Relaxed surfaces of Tb2SeS (R3m)

Miller indices refer to the conventional cell with roughly a = 3.9 Å, c = 20.8 Å. A slab's termination, or an adsorbate's site, needn't be the most stable one. Unless it was free, the lattice is the bulk crystal's, which may come from another functional.

A (01-12) slab with H added as an adsorbate (HS6Se6Tb12), relaxed in RPBE with the first 14 atoms held:
25
Lattice="-7.9098 0 0 -3.9549 -7.347 0 0 0 23.5845" pbc="T T F"
Se -7.91 -6.302 6.431
Se -3.955 -6.302 6.431
Tb -5.932 -0.936 7.094
Tb -1.977 -0.936 7.094
S -7.91 -2.829 7.426
S -3.955 -2.829 7.426
Tb -9.887 -4.741 8.076
Tb -5.932 -4.741 8.076
Se -9.887 -7.303 9.695
Se -5.932 -7.303 9.695
Tb -7.91 -2.129 10.186
Tb -3.955 -2.129 10.186
S -9.887 -3.922 10.801
S -5.932 -3.922 10.801
Tb -7.915 -5.791 11.407
Tb -3.95 -5.791 11.407
Se -7.879 -1.042 12.894
Se -3.987 -1.042 12.894
Tb -5.933 -3.23 13.358
Tb -1.978 -3.14 13.518
Tb -9.888 -6.745 14.284
S -7.882 -4.914 14.272
S -3.983 -4.914 14.272
Tb -5.933 -6.919 14.395
H -1.978 -1.629 15.193

A (01-12) slab with NH2 added as an adsorbate (H2NS6Se6Tb12), relaxed in RPBE with the first 14 atoms held:
27
Lattice="-7.9098 0 0 -3.9549 -7.347 0 0 0 23.5845" pbc="T T F"
Se -7.91 -6.302 6.431
Se -3.955 -6.302 6.431
Tb -5.932 -0.936 7.094
Tb -1.977 -0.936 7.094
S -7.91 -2.829 7.426
S -3.955 -2.829 7.426
Tb -9.887 -4.741 8.076
Tb -5.932 -4.741 8.076
Se -9.887 -7.303 9.695
Se -5.932 -7.303 9.695
Tb -7.91 -2.129 10.186
Tb -3.955 -2.129 10.186
S -9.887 -3.922 10.801
S -5.932 -3.922 10.801
Tb -7.91 -5.794 11.434
Tb -3.955 -5.777 11.39
Se -7.91 -1.02 12.891
Se -3.955 -1.014 13.041
Tb -5.976 -3.213 13.347
Tb -1.934 -3.213 13.347
S -3.955 -4.811 14.137
S -7.91 -4.934 14.312
Tb -10.027 -6.789 14.514
Tb -5.793 -6.789 14.514
N -3.955 -7.223 16.1
H -7.91 -0.778 16.587
H -3.955 -6.524 16.854

A (01-12) slab with NH2 added as an adsorbate (H2NS6Se6Tb12), relaxed in RPBE with the first 14 atoms held:
27
Lattice="-7.9098 0 0 -3.9549 -7.347 0 0 0 23.5845" pbc="T T F"
Se -7.91 -6.302 6.431
Se -3.955 -6.302 6.431
Tb -5.932 -0.936 7.094
Tb -1.977 -0.936 7.094
S -7.91 -2.829 7.426
S -3.955 -2.829 7.426
Tb -9.887 -4.741 8.076
Tb -5.932 -4.741 8.076
Se -9.887 -7.303 9.695
Se -5.932 -7.303 9.695
Tb -7.91 -2.129 10.186
Tb -3.955 -2.129 10.186
S -9.887 -3.922 10.801
S -5.932 -3.922 10.801
Tb -7.875 -5.782 11.385
Tb -3.989 -5.782 11.387
Se -7.881 -1.029 13.004
Se -3.982 -1.031 12.982
Tb -5.927 -3.234 13.337
Tb -1.984 -3.19 13.338
S -7.929 -4.867 14.222
S -3.941 -4.881 14.231
Tb -5.941 -6.733 14.311
Tb -9.867 -6.794 14.596
N -5.647 -0.014 16.704
H -5.752 -0.934 17.137
H -9.372 -6.722 17.468
